Relaxed structures: I4/mcm BaTe2(101) on P4/nmm BiOF(001)

2 cells of BaTe2(101) on 6 of BiOF(001), with [010] along [100]; the film is strained by +3.5% and −2.6% in the plane and −0.6% along its normal. The learned potential PET-MAD placed the film on the substrate, for up to three pairs of terminations. DFT then relaxed up to 6 Å on each side of the interface, with the rest of the substrate held and the rest of the film rigid, and the same atoms of each slab alone.

The interface (16 Ba, 36 Bi, 36 F, 36 O and 32 Te atoms), relaxed in r2SCAN+rVV10:
156
Lattice="7.4578 0 0 0 11.1867 0 0 0 53.76" pbc="T T F"
F 2.001 0.173 7.186
F 5.73 0.173 7.186
F 2.001 3.902 7.186
F 5.73 3.902 7.186
F 2.001 7.631 7.186
F 5.73 7.631 7.186
Bi 3.627 1.746 8.01
Bi 7.356 1.746 8.01
Bi 3.627 5.475 8.01
Bi 7.356 5.475 8.01
Bi 3.627 9.204 8.01
Bi 7.356 9.204 8.01
O 1.844 1.847 9.318
O 5.573 1.847 9.318
O 3.713 3.707 9.317
O 7.442 3.707 9.317
O 1.844 5.576 9.318
O 5.573 5.576 9.318
O 3.713 7.436 9.317
O 7.442 7.436 9.317
O 1.844 9.305 9.318
O 5.573 9.305 9.318
O 3.713 11.164 9.317
O 7.442 11.164 9.317
Bi 1.819 3.669 10.606
Bi 5.548 3.669 10.606
Bi 1.819 7.398 10.606
Bi 5.548 7.398 10.606
Bi 1.819 11.127 10.606
Bi 5.548 11.127 10.606
F 0.049 1.937 11.479
F 3.778 1.937 11.479
F 0.049 5.666 11.479
F 3.778 5.666 11.479
F 0.049 9.395 11.479
F 3.778 9.395 11.479
F 1.864 0 13.359
F 5.593 0 13.359
F 1.864 3.729 13.359
F 5.593 3.729 13.359
F 1.864 7.458 13.359
F 5.593 7.458 13.359
Bi 0 1.864 14.209
Bi 3.729 1.864 14.209
Bi 0 5.593 14.209
Bi 3.729 5.593 14.209
Bi 0 9.322 14.209
Bi 3.729 9.322 14.209
O 0 0 15.506
O 3.729 0 15.506
O 1.864 1.864 15.506
O 5.593 1.864 15.506
O 0 3.729 15.506
O 3.729 3.729 15.506
O 1.864 5.593 15.506
O 5.593 5.593 15.506
O 0 7.458 15.506
O 3.729 7.458 15.506
O 1.864 9.322 15.506
O 5.593 9.322 15.506
Bi 1.864 0 16.804
Bi 5.593 0 16.804
Bi 1.864 3.729 16.804
Bi 5.593 3.729 16.804
Bi 1.864 7.458 16.804
Bi 5.593 7.458 16.804
F 0 1.864 17.654
F 3.729 1.864 17.654
F 0 5.593 17.654
F 3.729 5.593 17.654
F 0 9.322 17.654
F 3.729 9.322 17.654
F 1.804 3.606 19.521
F 5.734 3.652 19.507
F 1.986 7.529 19.541
F 5.505 7.539 19.526
F 1.751 0.028 19.584
F 5.723 11.17 19.586
Bi 7.446 5.573 20.348
Bi 3.693 1.882 20.42
Bi 7.448 1.901 20.374
Bi 3.715 5.698 20.366
Bi 3.722 9.303 20.431
Bi 7.428 9.417 20.447
O 3.725 3.758 21.598
O 1.858 5.607 21.616
O 5.593 5.608 21.611
O 7.448 7.435 21.618
O 3.675 0.022 21.7
O 5.608 1.901 21.686
O 0.015 3.77 21.664
O 3.739 7.485 21.697
O 0.004 0.039 21.826
O 1.85 1.902 21.765
O 1.854 9.34 21.765
O 5.59 9.333 21.76
Bi 5.514 3.779 22.928
Bi 1.869 0.028 23.017
Bi 5.527 0.076 23.047
Bi 1.847 3.804 22.958
Bi 1.764 7.442 23
Bi 5.663 7.429 22.978
F 3.852 5.474 23.745
F 0.025 5.642 23.744
F 3.912 1.919 23.754
F 0.052 8.795 23.799
F 3.722 9.488 24.019
F 0.056 2.604 24.111
Te 7.002 11.058 26.005
Te 2.579 6.205 26.317
Ba 7.166 3.352 26.57
Ba 3.871 9.521 26.558
Te 5.846 6.679 27.169
Te 2.344 1.227 27.273
Te 0.942 7.4 28.218
Te 4.621 2.094 28.774
Ba 7.327 11.025 29.375
Ba 3.603 5.282 29.509
Te 4.489 8.628 29.941
Te 0.799 3.106 29.987
Te 6.272 4.241 31.589
Te 2.544 9.834 31.589
Ba 3.534 1.982 32.182
Ba 7.263 7.575 32.182
Te 2.538 5.303 32.83
Te 6.267 10.896 32.83
Te 0.836 0.89 34.348
Te 4.565 6.483 34.348
Ba 7.303 4.213 35.002
Ba 3.574 9.806 35.002
Te 4.561 1.96 35.598
Te 0.832 7.553 35.598
Te 2.544 3.053 37.167
Te 6.272 8.646 37.167
Ba 7.263 0.794 37.76
Ba 3.534 6.387 37.76
Te 6.267 4.115 38.408
Te 2.538 9.708 38.408
Te 0.836 5.295 39.926
Te 4.565 10.888 39.926
Ba 3.574 3.025 40.581
Ba 7.303 8.618 40.581
Te 0.832 0.772 41.176
Te 4.561 6.365 41.176
Te 6.299 1.94 42.757
Te 2.57 7.533 42.757
Ba 7.247 5.251 43.3
Ba 3.518 10.845 43.3
Te 2.493 3.012 44.298
Te 6.222 8.605 44.298
Te 4.971 3.8 45.574
Te 1.242 9.393 45.574
Ba 7.091 1.169 46.041
Ba 3.362 6.762 46.041
Te 0.58 4.471 46.574
Te 4.309 10.064 46.574

The strained slab of I4/mcm BaTe2(101) alone (16 Ba and 32 Te atoms), relaxed in r2SCAN+rVV10:
48
Lattice="7.4578 0 0 0 11.1867 0 0 0 34.56" pbc="T T F"
Te 7.029 0.061 6.916
Te 2.628 6.397 7.403
Ba 4.081 9.693 7.623
Ba 7.055 3.356 7.873
Te 2.175 1.17 8.223
Te 5.86 6.743 8.304
Te 0.972 7.481 9.327
Te 4.529 2.04 9.865
Ba 7.306 11.04 10.416
Ba 3.592 5.289 10.577
Te 4.475 8.658 10.988
Te 0.828 3.118 11.118
Te 6.272 4.258 12.666
Te 2.543 9.851 12.666
Ba 3.534 1.999 13.259
Ba 7.263 7.592 13.259
Te 2.538 5.32 13.907
Te 6.267 10.913 13.907
Te 0.836 0.907 15.425
Te 4.565 6.5 15.425
Ba 7.303 4.23 16.08
Ba 3.574 9.823 16.08
Te 4.561 1.977 16.675
Te 0.832 7.57 16.675
Te 2.543 3.07 18.244
Te 6.272 8.663 18.244
Ba 7.263 0.811 18.837
Ba 3.534 6.405 18.837
Te 6.267 4.132 19.485
Te 2.538 9.725 19.485
Te 0.836 5.312 21.003
Te 4.565 10.906 21.003
Ba 3.574 3.042 21.658
Ba 7.303 8.635 21.658
Te 0.832 0.789 22.253
Te 4.561 6.382 22.253
Te 6.299 1.957 23.834
Te 2.57 7.551 23.834
Ba 7.247 5.269 24.377
Ba 3.518 10.862 24.377
Te 2.493 3.029 25.375
Te 6.221 8.622 25.375
Te 4.971 3.817 26.651
Te 1.242 9.41 26.651
Ba 7.091 1.186 27.118
Ba 3.362 6.779 27.118
Te 0.58 4.488 27.651
Te 4.309 10.081 27.651
